Relaxed structures: Fd-3m HfW2(100) on Pmc21 AlInN2(010) [wurtzite (10-10)]

3 cells of HfW2(100) on 5 of AlInN2(010), with [011] along [001]; the film is strained by +2.5% and +0.4% in the plane and −1.2% along its normal. The learned potential PET-MAD placed the film on the substrate, for up to three pairs of terminations. DFT then relaxed up to 6 Å on each side of the interface, with the rest of the substrate held and the rest of the film rigid, and the same atoms of each slab alone.

The interface (40 Al, 21 Hf, 40 In, 80 N and 42 W atoms), relaxed in r2SCAN+rVV10:
223
Lattice="0 5.3682 0 -16.4402 0 0 0 0 48" pbc="T T F"
N -13.153 3.134 6.711
N -9.864 3.134 6.711
N -6.577 3.134 6.711
N -3.288 3.134 6.711
N 0 3.134 6.711
In -13.154 5.17 6.869
In -9.866 5.17 6.869
In -6.578 5.17 6.869
In -3.29 5.17 6.869
In -0.002 5.17 6.869
Al -14.796 2.661 7.494
Al -11.508 2.661 7.494
Al -8.22 2.661 7.494
Al -4.932 2.661 7.494
Al -1.644 2.661 7.494
N -14.798 0.783 7.733
N -11.51 0.783 7.733
N -8.222 0.783 7.733
N -4.934 0.783 7.733
N -1.646 0.783 7.733
N -14.797 3.475 9.259
N -11.509 3.475 9.259
N -8.221 3.475 9.259
N -4.933 3.475 9.259
N -1.645 3.475 9.259
Al -14.796 5.346 9.474
Al -11.508 5.346 9.474
Al -8.22 5.346 9.474
Al -4.932 5.346 9.474
Al -1.644 5.346 9.474
N -13.153 0.509 10.289
N -9.865 0.509 10.289
N -6.577 0.509 10.289
N -3.289 0.509 10.289
N -0.001 0.509 10.289
In -13.153 2.694 10.353
In -9.865 2.694 10.353
In -6.577 2.694 10.353
In -3.289 2.694 10.353
In -0.001 2.694 10.353
In -13.152 5.364 12.384
In -9.864 5.364 12.384
In -6.576 5.364 12.384
In -3.288 5.364 12.384
In 0 5.364 12.384
N -13.152 3.183 12.464
N -9.864 3.183 12.464
N -6.576 3.183 12.464
N -3.288 3.183 12.464
N 0 3.183 12.464
Al -14.796 2.673 13.327
Al -11.508 2.673 13.327
Al -8.22 2.673 13.327
Al -4.932 2.673 13.327
Al -1.644 2.673 13.327
N -14.796 0.796 13.48
N -11.508 0.796 13.48
N -8.22 0.796 13.48
N -4.932 0.796 13.48
N -1.644 0.796 13.48
N -14.796 3.481 15.023
N -11.508 3.481 15.023
N -8.22 3.481 15.023
N -4.932 3.481 15.023
N -1.644 3.481 15.023
Al -14.796 5.357 15.176
Al -11.508 5.357 15.176
Al -8.22 5.357 15.176
Al -4.932 5.357 15.176
Al -1.644 5.357 15.176
N -13.152 0.499 16.039
N -9.864 0.499 16.039
N -6.576 0.499 16.039
N -3.288 0.499 16.039
N 0 0.499 16.039
In -13.152 2.68 16.119
In -9.864 2.68 16.119
In -6.576 2.68 16.119
In -3.288 2.68 16.119
In 0 2.68 16.119
In -13.152 5.364 18.146
In -9.864 5.364 18.146
In -6.576 5.364 18.146
In -3.288 5.364 18.146
In 0 5.364 18.146
N -13.152 3.183 18.226
N -9.864 3.183 18.226
N -6.576 3.183 18.226
N -3.288 3.183 18.226
N 0 3.183 18.226
Al -14.796 2.673 19.089
Al -11.508 2.673 19.089
Al -8.22 2.673 19.089
Al -4.932 2.673 19.089
Al -1.644 2.673 19.089
N -14.796 0.796 19.242
N -11.508 0.796 19.242
N -8.22 0.796 19.242
N -4.932 0.796 19.242
N -1.644 0.796 19.242
N -14.796 3.481 20.785
N -11.508 3.481 20.785
N -8.22 3.481 20.785
N -4.932 3.481 20.785
N -1.644 3.481 20.785
Al -14.796 5.357 20.938
Al -11.508 5.357 20.938
Al -8.22 5.357 20.938
Al -4.932 5.357 20.938
Al -1.644 5.357 20.938
N -13.152 0.499 21.802
N -9.864 0.499 21.802
N -6.576 0.499 21.802
N -3.288 0.499 21.802
N 0 0.499 21.802
In -13.152 2.68 21.881
In -9.864 2.68 21.881
In -6.576 2.68 21.881
In -3.288 2.68 21.881
In 0 2.68 21.881
In -9.859 5.347 23.888
In -3.292 5.347 23.888
In -13.121 5.352 23.89
In -6.575 5.352 23.887
In -0.03 5.352 23.89
N -13.128 3.176 23.996
N -9.853 3.18 23.977
N -6.575 3.179 24.019
N -3.297 3.18 23.977
N -0.022 3.177 23.997
Al -14.795 2.657 24.842
N -14.795 0.782 24.9
Al -11.475 2.675 24.896
Al -8.243 2.669 24.886
Al -4.907 2.67 24.886
Al -1.676 2.675 24.896
N -11.474 0.795 24.994
N -8.217 0.791 24.977
N -4.933 0.791 24.977
N -1.677 0.795 24.995
N -14.795 3.464 26.522
N -11.431 3.493 26.575
N -8.285 3.477 26.582
N -4.865 3.477 26.582
N -1.72 3.493 26.576
Al -14.795 5.342 26.565
Al -8.203 5.345 26.625
Al -4.947 5.345 26.625
Al -11.501 5.355 26.662
Al -1.649 5.356 26.662
N -16.384 0.485 27.419
N -13.205 0.484 27.42
N -6.575 0.491 27.563
N -9.777 0.466 27.676
N -3.374 0.466 27.679
In -6.575 2.838 27.715
In -16.438 2.928 27.794
In -13.152 2.928 27.795
In -9.842 3.069 28.094
In -3.308 3.07 28.096
W -13.11 0.442 29.352
W -0.035 0.442 29.352
W -7.808 0.537 29.406
W -5.334 0.537 29.405
W -10.625 0.529 29.457
W -2.521 0.53 29.458
Hf -12.027 3.22 30.501
Hf -1.118 3.22 30.502
Hf -6.572 3.254 30.538
W -14.792 1.862 31.209
W -14.792 4.614 31.166
W -9.277 1.893 31.254
W -3.867 1.893 31.254
W -9.275 4.59 31.269
W -3.869 4.59 31.269
Hf -12.049 0.55 32.238
Hf -6.572 0.566 32.208
Hf -1.095 0.55 32.238
W -16.147 3.238 33.125
W -13.437 3.238 33.125
W -10.679 3.235 33.152
W -7.942 3.235 33.159
W -5.202 3.235 33.159
W -2.466 3.235 33.152
Hf -14.792 0.556 34.043
Hf -9.305 0.553 34.069
Hf -3.84 0.553 34.069
W -12.053 1.893 35
W -6.573 1.893 35
W -1.093 1.893 35
W -12.052 4.576 35
W -6.572 4.576 35
W -1.091 4.576 35
Hf -14.793 3.235 35.933
Hf -9.313 3.235 35.933
Hf -3.833 3.235 35.933
W -16.166 0.552 36.871
W -13.419 0.551 36.871
W -10.686 0.552 36.871
W -7.939 0.551 36.871
W -5.205 0.552 36.871
W -2.459 0.551 36.871
Hf -12.052 3.236 37.815
Hf -6.572 3.236 37.815
Hf -1.092 3.236 37.815
W -14.79 1.895 38.727
W -9.31 1.895 38.727
W -3.83 1.895 38.727
W -14.791 4.578 38.733
W -9.311 4.578 38.733
W -3.831 4.578 38.733
Hf -12.049 0.554 39.659
Hf -6.569 0.554 39.659
Hf -1.089 0.554 39.659
W -16.19 3.24 40.545
W -13.387 3.241 40.546
W -10.71 3.24 40.545
W -7.907 3.241 40.546
W -5.23 3.24 40.545
W -2.427 3.241 40.546
Hf -14.792 0.569 41.272
Hf -9.312 0.569 41.272
Hf -3.832 0.569 41.272

The strained slab of Fd-3m HfW2(100) alone (21 Hf and 42 W atoms), relaxed in r2SCAN+rVV10:
63
Lattice="0 5.3682 0 -16.4402 0 0 0 0 25.6" pbc="T T F"
W -16.273 0.541 6.961
W -13.312 0.541 6.961
W -10.795 0.541 6.961
W -7.83 0.541 6.962
W -5.313 0.541 6.96
W -2.352 0.541 6.962
Hf -12.053 3.224 7.768
Hf -6.572 3.224 7.768
Hf -1.092 3.224 7.768
W -14.793 1.883 8.633
W -9.313 1.883 8.633
W -3.833 1.883 8.633
W -14.793 4.562 8.632
W -9.313 4.562 8.632
W -3.833 4.562 8.632
Hf -12.053 0.539 9.616
Hf -6.573 0.54 9.616
Hf -1.093 0.54 9.616
W -16.165 3.223 10.517
W -13.421 3.223 10.517
W -10.685 3.223 10.517
W -7.941 3.223 10.517
W -5.205 3.223 10.517
W -2.461 3.223 10.517
Hf -14.793 0.539 11.463
Hf -9.313 0.539 11.463
Hf -3.833 0.539 11.463
W -12.054 1.882 12.385
W -6.574 1.882 12.385
W -1.094 1.882 12.385
W -12.053 4.565 12.385
W -6.573 4.565 12.385
W -1.093 4.565 12.385
Hf -14.794 3.224 13.318
Hf -9.314 3.224 13.318
Hf -3.834 3.224 13.318
W -16.167 0.54 14.257
W -13.42 0.539 14.256
W -10.687 0.54 14.257
W -7.94 0.539 14.256
W -5.207 0.54 14.257
W -2.46 0.539 14.256
Hf -12.053 3.224 15.2
Hf -6.573 3.224 15.2
Hf -1.093 3.224 15.2
W -14.791 1.884 16.112
W -9.311 1.884 16.112
W -3.831 1.884 16.112
W -14.792 4.566 16.118
W -9.312 4.566 16.118
W -3.832 4.566 16.118
Hf -12.05 0.542 17.044
Hf -6.57 0.542 17.044
Hf -1.09 0.542 17.044
W -16.191 3.228 17.93
W -13.389 3.229 17.931
W -10.711 3.228 17.93
W -7.908 3.229 17.931
W -5.231 3.228 17.93
W -2.428 3.229 17.931
Hf -14.793 0.557 18.657
Hf -9.313 0.557 18.657
Hf -3.833 0.557 18.657

The interface (40 Al, 21 Hf, 40 In, 80 N and 42 W atoms), relaxed in r2SCAN+rVV10:
223
Lattice="0 5.3682 0 -16.4402 0 0 0 0 48" pbc="T T F"
N -13.153 3.134 6.634
N -9.864 3.134 6.634
N -6.577 3.134 6.634
N -3.288 3.134 6.634
N 0 3.134 6.634
In -13.154 5.17 6.792
In -9.866 5.17 6.792
In -6.578 5.17 6.792
In -3.29 5.17 6.792
In -0.002 5.17 6.792
Al -14.796 2.661 7.417
Al -11.508 2.661 7.417
Al -8.22 2.661 7.417
Al -4.932 2.661 7.417
Al -1.644 2.661 7.417
N -14.798 0.783 7.656
N -11.51 0.783 7.656
N -8.222 0.783 7.656
N -4.934 0.783 7.656
N -1.646 0.783 7.656
N -14.797 3.475 9.182
N -11.509 3.475 9.182
N -8.221 3.475 9.182
N -4.933 3.475 9.182
N -1.645 3.475 9.182
Al -14.796 5.346 9.397
Al -11.508 5.346 9.397
Al -8.22 5.346 9.397
Al -4.932 5.346 9.397
Al -1.644 5.346 9.397
N -13.153 0.509 10.212
N -9.865 0.509 10.212
N -6.577 0.509 10.212
N -3.289 0.509 10.212
N -0.001 0.509 10.212
In -13.153 2.694 10.276
In -9.865 2.694 10.276
In -6.577 2.694 10.276
In -3.289 2.694 10.276
In -0.001 2.694 10.276
In -13.152 5.364 12.307
In -9.864 5.364 12.307
In -6.576 5.364 12.307
In -3.288 5.364 12.307
In 0 5.364 12.307
N -13.152 3.183 12.386
N -9.864 3.183 12.386
N -6.576 3.183 12.386
N -3.288 3.183 12.386
N 0 3.183 12.386
Al -14.796 2.673 13.25
Al -11.508 2.673 13.25
Al -8.22 2.673 13.25
Al -4.932 2.673 13.25
Al -1.644 2.673 13.25
N -14.796 0.796 13.402
N -11.508 0.796 13.402
N -8.22 0.796 13.402
N -4.932 0.796 13.402
N -1.644 0.796 13.402
N -14.796 3.481 14.946
N -11.508 3.481 14.946
N -8.22 3.481 14.946
N -4.932 3.481 14.946
N -1.644 3.481 14.946
Al -14.796 5.357 15.099
Al -11.508 5.357 15.099
Al -8.22 5.357 15.099
Al -4.932 5.357 15.099
Al -1.644 5.357 15.099
N -13.152 0.499 15.962
N -9.864 0.499 15.962
N -6.576 0.499 15.962
N -3.288 0.499 15.962
N 0 0.499 15.962
In -13.152 2.68 16.042
In -9.864 2.68 16.042
In -6.576 2.68 16.042
In -3.288 2.68 16.042
In 0 2.68 16.042
N -13.152 3.183 18.148
N -9.864 3.183 18.148
N -6.576 3.183 18.148
N -3.288 3.183 18.148
N 0 3.183 18.148
In -13.152 5.364 18.069
In -9.864 5.364 18.069
In -6.576 5.364 18.069
In -3.288 5.364 18.069
In 0 5.364 18.069
Al -14.796 2.673 19.012
Al -11.508 2.673 19.012
Al -8.22 2.673 19.012
Al -4.932 2.673 19.012
Al -1.644 2.673 19.012
N -14.796 0.796 19.165
N -11.508 0.796 19.165
N -8.22 0.796 19.165
N -4.932 0.796 19.165
N -1.644 0.796 19.165
N -14.796 3.481 20.708
N -11.508 3.481 20.708
N -8.22 3.481 20.708
N -4.932 3.481 20.708
N -1.644 3.481 20.708
Al -14.796 5.357 20.861
Al -11.508 5.357 20.861
Al -8.22 5.357 20.861
Al -4.932 5.357 20.861
Al -1.644 5.357 20.861
N -13.152 0.499 21.724
N -9.864 0.499 21.724
N -6.576 0.499 21.724
N -3.288 0.499 21.724
N 0 0.499 21.724
In -13.152 2.68 21.804
In -9.864 2.68 21.804
In -6.576 2.68 21.804
In -3.288 2.68 21.804
In 0 2.68 21.804
In -16.406 5.346 23.805
In -3.319 5.346 23.805
In -9.863 5.361 23.816
N -16.427 3.174 23.904
N -13.166 3.182 23.916
N -9.863 3.186 23.896
N -6.559 3.182 23.917
N -3.298 3.174 23.904
In -13.178 5.365 23.851
In -6.548 5.365 23.852
Al -1.643 2.647 24.738
N -1.643 0.775 24.831
Al -14.796 2.673 24.806
Al -11.503 2.673 24.769
Al -8.222 2.673 24.77
Al -4.929 2.673 24.806
N -11.516 0.798 24.886
N -8.21 0.798 24.889
N -14.83 0.795 24.99
N -4.895 0.795 24.99
N -1.643 3.432 26.409
N -11.48 3.499 26.442
N -8.244 3.5 26.443
Al -1.642 5.284 26.445
N -14.796 3.503 26.503
N -4.928 3.503 26.503
Al -11.441 0.008 26.581
Al -8.285 0.009 26.585
Al -14.847 0.018 26.707
Al -4.876 0.018 26.706
N -9.865 0.546 27.446
N -13.138 0.514 27.501
N -6.585 0.515 27.5
N -3.119 0.445 27.616
N -0.163 0.445 27.617
In -9.862 2.702 27.677
In -16.435 2.812 27.688
In -3.291 2.812 27.689
In -13.09 2.903 27.692
In -6.633 2.904 27.692
Hf -1.641 0.566 29.092
Hf -12.653 0.454 29.456
Hf -7.048 0.453 29.459
W -11.155 3.16 30.327
W -8.546 3.159 30.325
W -14.078 3.157 30.399
W -5.626 3.156 30.395
W -3.135 3.205 30.466
W -0.127 3.206 30.466
Hf -9.85 0.49 31.247
Hf -15.299 0.508 31.33
Hf -4.405 0.507 31.33
W -12.58 1.842 32.133
W -7.122 1.842 32.133
W -1.631 1.859 32.11
W -12.59 4.514 32.147
W -7.112 4.513 32.148
W -1.631 4.567 32.103
Hf -15.323 3.188 33.141
Hf -9.851 3.179 33.076
Hf -4.38 3.187 33.141
W -13.946 0.499 34.033
W -11.215 0.498 34.017
W -8.487 0.497 34.017
W -5.756 0.499 34.034
W -2.989 0.504 34.028
W -0.273 0.504 34.028
Hf -12.591 3.184 34.955
Hf -7.111 3.184 34.955
Hf -1.631 3.184 34.955
W -15.33 1.842 35.887
W -9.85 1.842 35.887
W -4.37 1.842 35.887
W -15.331 4.527 35.888
W -9.851 4.527 35.888
W -4.371 4.527 35.888
Hf -12.591 0.501 36.84
Hf -7.11 0.501 36.84
Hf -1.63 0.501 36.84
W -13.96 3.185 37.768
W -11.221 3.184 37.769
W -8.48 3.185 37.768
W -5.741 3.184 37.769
W -3 3.185 37.768
W -0.261 3.184 37.769
Hf -15.329 0.5 38.704
Hf -9.849 0.5 38.704
Hf -4.369 0.5 38.704
W -12.589 1.847 39.649
W -7.109 1.847 39.649
W -1.629 1.847 39.649
W -12.587 4.522 39.643
W -7.107 4.522 39.643
W -1.627 4.522 39.643
Hf -15.328 3.188 40.491
Hf -9.847 3.188 40.491
Hf -4.367 3.188 40.491
W -14.07 0.506 41.331
W -11.103 0.504 41.33
W -8.59 0.506 41.331
W -5.622 0.504 41.33
W -3.11 0.506 41.331
W -0.142 0.504 41.33

The strained slab of Fd-3m HfW2(100) alone (21 Hf and 42 W atoms), relaxed in r2SCAN+rVV10:
63
Lattice="0 5.3682 0 -16.4402 0 0 0 0 25.6" pbc="T T F"
Hf -12.589 0.472 6.945
Hf -7.109 0.472 6.945
Hf -1.629 0.472 6.945
W -14.021 3.155 7.689
W -11.161 3.155 7.689
W -8.541 3.155 7.689
W -5.681 3.155 7.689
W -3.061 3.155 7.689
W -0.201 3.155 7.689
Hf -15.33 0.471 8.61
Hf -9.85 0.471 8.61
Hf -4.37 0.471 8.61
W -12.59 1.821 9.474
W -7.11 1.821 9.474
W -1.63 1.821 9.474
W -12.59 4.489 9.474
W -7.11 4.489 9.474
W -1.63 4.489 9.474
Hf -15.33 3.155 10.413
Hf -9.85 3.155 10.413
Hf -4.37 3.155 10.413
W -13.957 0.471 11.355
W -11.223 0.471 11.355
W -8.477 0.471 11.355
W -5.743 0.471 11.355
W -2.997 0.471 11.355
W -0.263 0.471 11.355
Hf -12.59 3.155 12.28
Hf -7.11 3.155 12.28
Hf -1.63 3.155 12.28
W -15.329 1.813 13.213
W -9.849 1.813 13.213
W -4.369 1.813 13.213
W -15.33 4.497 13.213
W -9.85 4.497 13.213
W -4.37 4.497 13.213
Hf -12.59 0.472 14.165
Hf -7.11 0.472 14.165
Hf -1.629 0.472 14.165
W -13.96 3.156 15.094
W -11.22 3.155 15.094
W -8.479 3.156 15.094
W -5.74 3.155 15.094
W -2.999 3.156 15.094
W -0.26 3.155 15.094
Hf -15.328 0.471 16.03
Hf -9.848 0.471 16.03
Hf -4.368 0.471 16.03
W -12.589 1.817 16.974
W -7.109 1.817 16.974
W -1.628 1.817 16.974
W -12.586 4.493 16.969
W -7.106 4.493 16.969
W -1.626 4.493 16.969
Hf -15.327 3.159 17.817
Hf -9.847 3.159 17.817
Hf -4.366 3.159 17.817
W -14.069 0.477 18.656
W -11.102 0.475 18.655
W -8.589 0.477 18.656
W -5.622 0.475 18.655
W -3.109 0.477 18.656
W -0.142 0.475 18.655
